Relaxed structures from a DFT study of these cases:
- tricarbonyl(trimethylenemethane)ruthenium adsorbed on a full inhibitor layer of 1,2,4-triazole (bound by triazole → C2H2N3* + ½ H2; 5.6 per nm²) on bare TiN(100)
- the reaction [C2H2N3]* + Ru(tmm)(CO)3 → [C2H2N3]Ru(tmm)(CO)2* + CO (Ru(tmm)(CO)3 = tricarbonyl(trimethylenemethane)ruthenium) at a full inhibitor layer of 1,2,4-triazole (bound by triazole → C2H2N3* + ½ H2; 5.6 per nm²) on bare TiN(100)
- the reaction Ru(tmm)(CO)3 → Ru(tmm)(CO)2* + CO* (Ru(tmm)(CO)3 = tricarbonyl(trimethylenemethane)ruthenium) at a full inhibitor layer of 1,2,4-triazole (bound by triazole → C2H2N3* + ½ H2; 5.6 per nm²) on bare TiN(100)
- tricarbonyl(trimethylenemethane)ruthenium adsorbed on a full inhibitor layer of 1,2,4-triazole (bound by triazole → C2H2N3* + ½ H2; 5.6 per nm²), less one molecule per cell, on bare TiN(100)
- the reaction [C2H2N3]* + Ru(tmm)(CO)3 → [C2H2N3]Ru(tmm)(CO)2* + CO (Ru(tmm)(CO)3 = tricarbonyl(trimethylenemethane)ruthenium) at a full inhibitor layer of 1,2,4-triazole (bound by triazole → C2H2N3* + ½ H2; 5.6 per nm²), less one molecule per cell, on bare TiN(100)
- the reaction Ru(tmm)(CO)3 → Ru(tmm)(CO)2* + CO* (Ru(tmm)(CO)3 = tricarbonyl(trimethylenemethane)ruthenium) at a full inhibitor layer of 1,2,4-triazole (bound by triazole → C2H2N3* + ½ H2; 5.6 per nm²), less one molecule per cell, on bare TiN(100)

They can include metastable forms and reference structures, such as a clean host or a free molecule. Learned potentials proposed many of the starting structures, and made any amorphous part.

A slab (C25H24N107O3RuTi80), relaxed in r2SCAN+rVV10 with the first 80 atoms held:
240
Lattice="13.3585 0 0 0 13.3585 0 0 0 27.5" pbc="T T F"
N 0 0 6
N 6.679 0 6
Ti 4.676 0.668 6
Ti 11.355 0.668 6
N 2.672 1.336 6
N 9.351 1.336 6
Ti 0.668 2.004 6
Ti 7.347 2.004 6
N 5.343 2.672 6
N 12.023 2.672 6
Ti 3.34 3.34 6
Ti 10.019 3.34 6
N 1.336 4.008 6
N 8.015 4.008 6
Ti 6.011 4.676 6
Ti 12.691 4.676 6
N 4.008 5.343 6
N 10.687 5.343 6
Ti 2.004 6.011 6
Ti 8.683 6.011 6
N 0 6.679 6
N 6.679 6.679 6
Ti 4.676 7.347 6
Ti 11.355 7.347 6
N 2.672 8.015 6
N 9.351 8.015 6
Ti 0.668 8.683 6
Ti 7.347 8.683 6
N 5.343 9.351 6
N 12.023 9.351 6
Ti 3.34 10.019 6
Ti 10.019 10.019 6
N 1.336 10.687 6
N 8.015 10.687 6
Ti 6.011 11.355 6
Ti 12.691 11.355 6
N 4.008 12.023 6
N 10.687 12.023 6
Ti 2.004 12.691 6
Ti 8.683 12.691 6
Ti 0 0 8.112
Ti 6.679 0 8.112
N 4.676 0.668 8.112
N 11.355 0.668 8.112
Ti 2.672 1.336 8.112
Ti 9.351 1.336 8.112
N 0.668 2.004 8.112
N 7.347 2.004 8.112
Ti 5.343 2.672 8.112
Ti 12.023 2.672 8.112
N 3.34 3.34 8.112
N 10.019 3.34 8.112
Ti 1.336 4.008 8.112
Ti 8.015 4.008 8.112
N 6.011 4.676 8.112
N 12.691 4.676 8.112
Ti 4.008 5.343 8.112
Ti 10.687 5.343 8.112
N 2.004 6.011 8.112
N 8.683 6.011 8.112
Ti 0 6.679 8.112
Ti 6.679 6.679 8.112
N 4.676 7.347 8.112
N 11.355 7.347 8.112
Ti 2.672 8.015 8.112
Ti 9.351 8.015 8.112
N 0.668 8.683 8.112
N 7.347 8.683 8.112
Ti 5.343 9.351 8.112
Ti 12.023 9.351 8.112
N 3.34 10.019 8.112
N 10.019 10.019 8.112
Ti 1.336 10.687 8.112
Ti 8.015 10.687 8.112
N 6.011 11.355 8.112
N 12.691 11.355 8.112
Ti 4.008 12.023 8.112
Ti 10.687 12.023 8.112
N 2.004 12.691 8.112
N 8.683 12.691 8.112
Ti 4.669 0.671 10.232
Ti 11.349 0.671 10.217
Ti 0.674 2.004 10.22
Ti 7.356 1.989 10.234
Ti 3.356 3.35 10.225
Ti 6.031 4.676 10.219
Ti 12.692 4.67 10.239
N 4.009 5.345 10.248
N 6.684 6.675 10.247
Ti 4.653 7.334 10.212
N 2.663 8.019 10.213
Ti 7.365 8.663 10.211
N 5.333 9.352 10.233
Ti 10.025 10.021 10.232
Ti 6.012 11.368 10.214
Ti 12.697 11.366 10.233
Ti 8.669 12.679 10.225
N 0.004 0.003 10.255
N 2.677 1.34 10.256
N 9.35 1.334 10.256
N 5.355 2.67 10.255
N 12.021 2.674 10.253
Ti 10.02 3.348 10.256
N 1.345 4.011 10.259
N 8.025 4.003 10.266
N 10.693 5.344 10.283
Ti 1.997 6.019 10.261
Ti 8.698 6.005 10.265
N 13.354 6.677 10.266
Ti 11.348 7.35 10.251
N 9.355 8.012 10.266
Ti 0.668 8.677 10.25
N 12.024 9.355 10.258
Ti 3.299 10.031 10.263
N 1.324 10.692 10.275
N 8.013 10.676 10.251
N 4.003 12.024 10.265
N 10.681 12.023 10.253
Ti 2.008 12.693 10.252
N 6.672 13.357 10.256
N 11.342 0.665 12.198
N 0.683 2.005 12.201
N 6.021 4.683 12.211
N 4.665 7.379 12.23
Ti 5.333 9.349 12.205
N 4.662 0.711 12.289
N 7.369 1.949 12.283
N 3.403 3.369 12.27
N 12.72 4.629 12.293
N 11.337 7.394 12.31
Ti 2.664 8.022 12.317
N 0.658 8.659 12.287
N 7.298 8.654 12.252
N 10.045 10.049 12.297
N 6.028 11.306 12.263
N 12.661 11.411 12.283
N 8.625 12.651 12.266
Ti 0.002 0.023 12.388
Ti 2.69 1.348 12.376
Ti 9.346 1.323 12.38
Ti 5.376 2.679 12.378
Ti 12.025 2.666 12.38
N 10.029 3.327 12.433
Ti 1.364 4.004 12.385
Ti 8.033 4.011 12.39
Ti 4.02 5.349 12.356
Ti 10.7 5.348 12.416
N 2.006 5.99 12.407
N 8.682 6.015 12.443
Ti 0.004 6.667 12.384
Ti 6.665 6.679 12.359
Ti 9.343 8.02 12.391
Ti 12.03 9.362 12.382
N 3.343 10.042 12.395
Ti 1.314 10.707 12.409
Ti 8.006 10.662 12.369
Ti 4 12.007 12.394
Ti 10.669 12.031 12.38
N 1.999 12.706 12.434
Ti 6.657 13.332 12.38
N 9.65 0.592 14.383
N 12.983 0.736 14.378
N 12.374 1.971 14.363
N 2.406 2.071 14.39
N 6.105 3.015 14.411
N 1.764 3.288 14.404
N 7.319 3.664 14.391
N 4.701 5.738 14.385
N 12.708 6.331 14.419
N 5.884 6.444 14.399
N 8.952 8.722 14.417
N 12.688 9.733 14.415
N 8.257 9.913 14.412
N 0.554 10.368 14.448
N 4.753 12.268 14.411
N 10.24 12.706 14.392
N 5.934 12.98 14.42
N 11.476 5.717 14.469
C 2.791 8.211 14.485
C 12.155 2.273 15.644
C 4.26 5.734 15.636
O 2.904 8.433 15.59
C 13.071 0.405 15.669
C 9.349 0.849 15.658
C 2.619 1.765 15.672
C 5.777 2.925 15.702
C 1.638 3.603 15.694
C 7.605 3.917 15.667
C 13.061 6.542 15.688
C 6.056 6.838 15.655
C 9.048 8.377 15.703
C 12.349 9.543 15.691
C 7.981 10.17 15.694
C 0.831 10.51 15.747
C 4.463 12.05 15.696
C 10.228 12.32 15.672
C 6.224 13.159 15.711
C 11.204 5.608 15.771
H 11.696 3.2 15.948
H 7.098 0.333 16.046
H 3.11 0.852 15.976
H 8.883 1.774 15.965
H 4.864 2.464 16.041
H 8.497 4.444 15.964
H 1.126 4.495 16.025
H 3.358 5.239 15.95
H 0.625 7.03 15.968
H 6.887 7.432 16
H 9.554 7.479 16.025
H 11.433 9.052 15.981
H 7.433 11.043 16.013
H 10.637 11.377 15.999
H 3.614 11.466 16.011
H 0.136 12.829 16
H 10.3 5.152 16.141
H 1.735 10.978 16.102
N 12.572 1.331 16.489
N 2.172 2.697 16.518
N 6.684 3.468 16.521
N 5.064 6.418 16.458
N 8.459 9.243 16.532
N 5.341 12.594 16.54
N 9.678 13.219 16.491
N 12.155 6.103 16.568
N 13.252 10.014 16.556
H 2.232 5.62 17.946
O 4.258 9.861 18.066
C 4.498 8.744 18.235
H 4.086 4.123 18.5
Ru 4.766 6.903 18.521
C 2.598 6.325 18.688
C 6.616 6.973 18.902
H 1.923 7.136 18.935
O 7.739 6.965 19.148
C 4.387 4.814 19.281
C 3.463 5.812 19.707
H 5.136 4.454 19.975
C 4.016 6.814 20.574
H 3.394 7.654 20.86
H 4.759 6.514 21.302

A slab (C25H24N107O3RuTi80), relaxed in r2SCAN+rVV10 with the first 80 atoms held:
240
Lattice="13.3585 0 0 0 13.3585 0 0 0 27.5" pbc="T T F"
N 0 0 6
N 6.679 0 6
Ti 4.676 0.668 6
Ti 11.355 0.668 6
N 2.672 1.336 6
N 9.351 1.336 6
Ti 0.668 2.004 6
Ti 7.347 2.004 6
N 5.343 2.672 6
N 12.023 2.672 6
Ti 3.34 3.34 6
Ti 10.019 3.34 6
N 1.336 4.008 6
N 8.015 4.008 6
Ti 6.011 4.676 6
Ti 12.691 4.676 6
N 4.008 5.343 6
N 10.687 5.343 6
Ti 2.004 6.011 6
Ti 8.683 6.011 6
N 0 6.679 6
N 6.679 6.679 6
Ti 4.676 7.347 6
Ti 11.355 7.347 6
N 2.672 8.015 6
N 9.351 8.015 6
Ti 0.668 8.683 6
Ti 7.347 8.683 6
N 5.343 9.351 6
N 12.023 9.351 6
Ti 3.34 10.019 6
Ti 10.019 10.019 6
N 1.336 10.687 6
N 8.015 10.687 6
Ti 6.011 11.355 6
Ti 12.691 11.355 6
N 4.008 12.023 6
N 10.687 12.023 6
Ti 2.004 12.691 6
Ti 8.683 12.691 6
Ti 0 0 8.112
Ti 6.679 0 8.112
N 4.676 0.668 8.112
N 11.355 0.668 8.112
Ti 2.672 1.336 8.112
Ti 9.351 1.336 8.112
N 0.668 2.004 8.112
N 7.347 2.004 8.112
Ti 5.343 2.672 8.112
Ti 12.023 2.672 8.112
N 3.34 3.34 8.112
N 10.019 3.34 8.112
Ti 1.336 4.008 8.112
Ti 8.015 4.008 8.112
N 6.011 4.676 8.112
N 12.691 4.676 8.112
Ti 4.008 5.343 8.112
Ti 10.687 5.343 8.112
N 2.004 6.011 8.112
N 8.683 6.011 8.112
Ti 0 6.679 8.112
Ti 6.679 6.679 8.112
N 4.676 7.347 8.112
N 11.355 7.347 8.112
Ti 2.672 8.015 8.112
Ti 9.351 8.015 8.112
N 0.668 8.683 8.112
N 7.347 8.683 8.112
Ti 5.343 9.351 8.112
Ti 12.023 9.351 8.112
N 3.34 10.019 8.112
N 10.019 10.019 8.112
Ti 1.336 10.687 8.112
Ti 8.015 10.687 8.112
N 6.011 11.355 8.112
N 12.691 11.355 8.112
Ti 4.008 12.023 8.112
Ti 10.687 12.023 8.112
N 2.004 12.691 8.112
N 8.683 12.691 8.112
Ti 4.667 0.667 10.236
Ti 11.351 0.671 10.217
N 9.35 1.335 10.249
Ti 0.676 2.011 10.224
Ti 7.353 1.994 10.233
Ti 3.361 3.35 10.224
Ti 6.028 4.677 10.221
Ti 12.688 4.669 10.242
N 4.008 5.346 10.248
Ti 1.989 5.994 10.239
Ti 4.681 7.325 10.191
N 2.663 8.019 10.238
Ti 0.641 8.683 10.224
Ti 7.365 8.665 10.214
N 5.335 9.353 10.229
Ti 10.03 10.019 10.234
Ti 3.309 10.056 10.242
Ti 6.015 11.368 10.214
Ti 12.699 11.367 10.235
Ti 8.668 12.679 10.225
N 0.005 0.004 10.251
N 6.672 0.001 10.254
N 2.677 1.34 10.257
N 5.354 2.67 10.258
N 12.021 2.673 10.257
Ti 10.021 3.348 10.258
N 1.344 4.006 10.261
N 8.025 4.004 10.267
N 10.691 5.343 10.286
Ti 8.693 6.006 10.266
N 6.688 6.675 10.253
N 13.352 6.674 10.259
Ti 11.346 7.345 10.254
N 9.354 8.012 10.269
N 12.02 9.356 10.259
N 1.326 10.692 10.269
N 8.015 10.676 10.25
N 4.005 12.029 10.265
N 10.681 12.023 10.255
Ti 2.007 12.692 10.253
N 11.341 0.662 12.202
N 0.685 2.006 12.205
N 6.014 4.691 12.215
N 4.645 7.397 12.215
Ti 2.663 8.02 12.223
Ti 5.323 9.35 12.202
N 4.66 0.711 12.291
N 7.364 1.954 12.289
N 3.404 3.376 12.268
N 12.722 4.625 12.293
N 11.336 7.394 12.311
N 0.676 8.645 12.274
N 7.296 8.654 12.256
N 10.048 10.048 12.301
N 6.027 11.307 12.265
N 12.669 11.407 12.287
N 8.628 12.651 12.271
Ti 0.006 0.008 12.378
Ti 2.689 1.347 12.379
Ti 9.342 1.325 12.355
Ti 5.375 2.687 12.387
Ti 12.027 2.656 12.388
N 10.03 3.327 12.436
Ti 1.362 4.002 12.39
Ti 8.035 4.008 12.394
Ti 10.701 5.343 12.423
Ti 4.013 5.358 12.363
N 2.012 6.015 12.411
N 8.679 6.015 12.447
Ti 0.007 6.673 12.376
Ti 6.671 6.672 12.375
Ti 9.344 8.02 12.396
Ti 12.025 9.371 12.378
N 3.335 10.01 12.413
Ti 1.33 10.693 12.398
Ti 8.006 10.663 12.365
Ti 4.001 12.01 12.39
Ti 10.665 12.035 12.369
N 2.002 12.701 12.432
Ti 6.658 13.337 12.37
N 9.621 0.612 14.371
N 13.004 0.691 14.365
N 12.396 1.926 14.377
N 2.408 2.071 14.385
N 6.094 3.069 14.42
N 1.783 3.297 14.41
N 7.322 3.691 14.392
N 4.637 5.849 14.372
N 12.715 6.34 14.402
N 5.859 6.482 14.392
N 8.953 8.732 14.425
N 12.705 9.737 14.405
N 8.271 9.929 14.408
N 0.612 10.281 14.431
N 4.761 12.288 14.415
N 10.22 12.732 14.427
N 5.939 13.001 14.414
N 11.495 5.705 14.476
C 4.042 6.189 15.519
C 13.148 0.353 15.648
C 9.351 0.952 15.62
C 5.889 7.152 15.55
C 2.64 1.762 15.663
C 12.231 2.225 15.666
C 5.714 3.104 15.701
C 1.692 3.616 15.705
C 7.567 4.051 15.652
C 13.097 6.543 15.664
C 9.073 8.412 15.716
C 12.387 9.507 15.68
C 8.026 10.217 15.689
C 0.945 10.319 15.723
C 4.472 12.09 15.702
C 10.257 12.408 15.715
C 6.233 13.199 15.699
C 11.261 5.57 15.785
H 3.069 5.813 15.791
H 8.892 1.888 15.901
H 8.46 4.585 15.936
H 0.658 7.053 15.917
H 6.736 7.743 15.863
H 7.101 0.391 16.023
H 3.128 0.845 15.958
H 4.776 2.7 16.045
H 11.784 3.148 16
H 1.197 4.512 16.049
H 9.58 7.518 16.048
H 11.447 9.072 15.983
H 7.489 11.102 15.994
H 3.608 11.533 16.022
H 0.229 12.775 15.957
H 1.895 10.691 16.068
H 10.683 11.494 16.097
H 10.386 5.077 16.18
N 4.781 6.995 16.283
N 9.723 0.006 16.496
N 12.682 1.277 16.49
N 2.223 2.699 16.517
N 6.605 3.696 16.504
N 8.511 9.304 16.538
N 13.351 9.858 16.537
N 5.353 12.642 16.538
N 12.225 6.075 16.561
H 6.874 0.235 18.329
O 10.428 3.218 18.271
C 10.217 2.093 18.438
H 7.976 11.387 18.547
Ru 9.759 0.281 18.64
C 11.125 8.945 18.62
C 11.508 12.943 18.862
C 7.569 0.625 19.064
O 12.552 12.504 19.057
C 8.62 11.815 19.307
H 7.348 1.614 19.446
O 11.267 9.12 19.722
H 9.196 11.107 19.889
C 8.239 13.051 19.913
C 9.244 0.275 20.759
H 9.062 1.257 21.178
H 9.859 12.975 21.36

A slab (C24H24N107O2RuTi80), relaxed in r2SCAN+rVV10 with the first 80 atoms held:
238
Lattice="13.3585 0 0 0 13.3585 0 0 0 27.5" pbc="T T F"
N 0 0 6
N 6.679 0 6
Ti 4.676 0.668 6
Ti 11.355 0.668 6
N 2.672 1.336 6
N 9.351 1.336 6
Ti 0.668 2.004 6
Ti 7.347 2.004 6
N 5.343 2.672 6
N 12.023 2.672 6
Ti 3.34 3.34 6
Ti 10.019 3.34 6
N 1.336 4.008 6
N 8.015 4.008 6
Ti 6.011 4.676 6
Ti 12.691 4.676 6
N 4.008 5.343 6
N 10.687 5.343 6
Ti 2.004 6.011 6
Ti 8.683 6.011 6
N 0 6.679 6
N 6.679 6.679 6
Ti 4.676 7.347 6
Ti 11.355 7.347 6
N 2.672 8.015 6
N 9.351 8.015 6
Ti 0.668 8.683 6
Ti 7.347 8.683 6
N 5.343 9.351 6
N 12.023 9.351 6
Ti 3.34 10.019 6
Ti 10.019 10.019 6
N 1.336 10.687 6
N 8.015 10.687 6
Ti 6.011 11.355 6
Ti 12.691 11.355 6
N 4.008 12.023 6
N 10.687 12.023 6
Ti 2.004 12.691 6
Ti 8.683 12.691 6
Ti 0 0 8.112
Ti 6.679 0 8.112
N 4.676 0.668 8.112
N 11.355 0.668 8.112
Ti 2.672 1.336 8.112
Ti 9.351 1.336 8.112
N 0.668 2.004 8.112
N 7.347 2.004 8.112
Ti 5.343 2.672 8.112
Ti 12.023 2.672 8.112
N 3.34 3.34 8.112
N 10.019 3.34 8.112
Ti 1.336 4.008 8.112
Ti 8.015 4.008 8.112
N 6.011 4.676 8.112
N 12.691 4.676 8.112
Ti 4.008 5.343 8.112
Ti 10.687 5.343 8.112
N 2.004 6.011 8.112
N 8.683 6.011 8.112
Ti 0 6.679 8.112
Ti 6.679 6.679 8.112
N 4.676 7.347 8.112
N 11.355 7.347 8.112
Ti 2.672 8.015 8.112
Ti 9.351 8.015 8.112
N 0.668 8.683 8.112
N 7.347 8.683 8.112
Ti 5.343 9.351 8.112
Ti 12.023 9.351 8.112
N 3.34 10.019 8.112
N 10.019 10.019 8.112
Ti 1.336 10.687 8.112
Ti 8.015 10.687 8.112
N 6.011 11.355 8.112
N 12.691 11.355 8.112
Ti 4.008 12.023 8.112
Ti 10.687 12.023 8.112
N 2.004 12.691 8.112
N 8.683 12.691 8.112
Ti 4.667 0.667 10.236
Ti 11.351 0.67 10.217
N 9.349 1.335 10.248
Ti 0.676 2.011 10.224
Ti 7.352 1.994 10.233
Ti 3.361 3.35 10.225
Ti 6.027 4.677 10.221
Ti 12.689 4.669 10.242
N 4.008 5.346 10.248
Ti 1.99 5.994 10.239
Ti 4.68 7.326 10.192
N 2.663 8.019 10.238
Ti 0.641 8.684 10.225
Ti 7.365 8.666 10.214
N 5.335 9.354 10.229
Ti 10.03 10.019 10.235
Ti 3.309 10.056 10.242
Ti 6.015 11.368 10.215
Ti 12.699 11.367 10.236
Ti 8.668 12.679 10.226
N 0.005 0.004 10.252
N 6.672 0 10.254
N 2.677 1.34 10.257
N 5.354 2.67 10.258
N 12.021 2.672 10.256
Ti 10.021 3.348 10.257
N 1.344 4.006 10.261
N 8.024 4.004 10.267
N 10.691 5.343 10.285
Ti 8.693 6.006 10.264
N 6.687 6.675 10.252
N 13.352 6.675 10.259
Ti 11.346 7.345 10.253
N 9.354 8.012 10.266
N 12.02 9.356 10.259
N 1.326 10.692 10.27
N 8.015 10.676 10.251
N 4.005 12.029 10.266
N 10.681 12.023 10.255
Ti 2.006 12.692 10.254
N 11.341 0.663 12.201
N 0.686 2.007 12.205
N 6.014 4.691 12.215
N 4.645 7.398 12.214
Ti 2.663 8.02 12.224
Ti 5.323 9.35 12.202
N 4.66 0.711 12.292
N 7.364 1.954 12.288
N 3.404 3.376 12.268
N 12.722 4.625 12.292
N 11.336 7.393 12.309
N 0.675 8.645 12.276
N 7.296 8.655 12.256
N 10.048 10.047 12.301
N 6.027 11.306 12.265
N 12.668 11.407 12.289
N 8.629 12.65 12.273
Ti 0.007 0.008 12.379
Ti 2.688 1.347 12.379
Ti 9.34 1.327 12.354
Ti 5.377 2.686 12.388
Ti 12.025 2.656 12.385
N 10.03 3.327 12.435
Ti 1.362 4.003 12.39
Ti 8.035 4.009 12.393
Ti 10.701 5.342 12.421
Ti 4.014 5.358 12.364
N 2.012 6.015 12.412
N 8.679 6.014 12.445
Ti 0.006 6.673 12.375
Ti 6.671 6.673 12.373
Ti 9.344 8.017 12.391
Ti 12.024 9.371 12.378
N 3.335 10.01 12.414
Ti 1.328 10.691 12.401
Ti 8.009 10.661 12.367
Ti 4 12.011 12.391
Ti 10.664 12.037 12.37
N 2.002 12.702 12.434
Ti 6.659 13.335 12.37
N 9.618 0.619 14.368
N 13.005 0.699 14.365
N 12.393 1.931 14.372
N 2.41 2.072 14.386
N 6.098 3.07 14.421
N 1.784 3.298 14.411
N 7.325 3.694 14.39
N 4.641 5.853 14.373
N 12.714 6.34 14.4
N 5.863 6.486 14.39
N 8.954 8.715 14.416
N 12.697 9.736 14.412
N 8.289 9.921 14.416
N 0.603 10.281 14.437
N 4.763 12.289 14.416
N 10.224 12.743 14.43
N 5.944 12.997 14.414
N 11.496 5.702 14.473
C 4.048 6.199 15.52
C 5.894 7.161 15.545
C 9.365 0.974 15.616
C 7.571 4.057 15.649
C 13.171 0.378 15.651
C 2.657 1.771 15.662
C 12.247 2.246 15.66
C 5.721 3.106 15.703
C 1.708 3.623 15.705
C 13.091 6.551 15.662
C 9.095 8.387 15.702
C 12.374 9.524 15.69
C 8.081 10.211 15.703
C 0.93 10.335 15.73
C 4.481 12.081 15.703
C 10.286 12.437 15.721
C 6.247 13.184 15.699
C 11.258 5.572 15.782
H 3.074 5.824 15.795
H 8.904 1.91 15.892
H 8.463 4.594 15.931
H 0.649 7.065 15.916
H 6.742 7.753 15.854
H 7.118 0.371 16.021
H 3.149 0.855 15.956
H 4.785 2.7 16.05
H 11.801 3.171 15.989
H 1.216 4.521 16.049
H 9.588 7.479 16.017
H 11.43 9.094 15.986
H 7.565 11.104 16.023
H 3.617 11.525 16.024
H 0.261 12.806 15.965
H 1.879 10.712 16.074
H 10.725 11.533 16.11
H 10.385 5.076 16.177
N 4.788 7.008 16.28
N 9.758 0.042 16.498
N 12.715 1.311 16.487
N 2.25 2.712 16.516
N 6.612 3.701 16.503
N 8.57 9.288 16.54
N 13.333 9.886 16.547
N 5.369 12.624 16.539
N 12.218 6.085 16.559
O 10.343 3.296 18.22
H 6.929 0.116 18.355
C 10.176 2.167 18.411
Ru 9.809 0.338 18.638
H 8.167 11.34 18.563
C 11.593 13.096 18.873
C 7.604 0.547 19.086
O 12.652 12.712 19.094
C 8.791 11.808 19.317
H 7.329 1.522 19.468
H 9.421 11.135 19.886
C 8.341 13.018 19.927
C 9.316 0.306 20.761
H 9.076 1.275 21.18
H 9.975 13.047 21.358
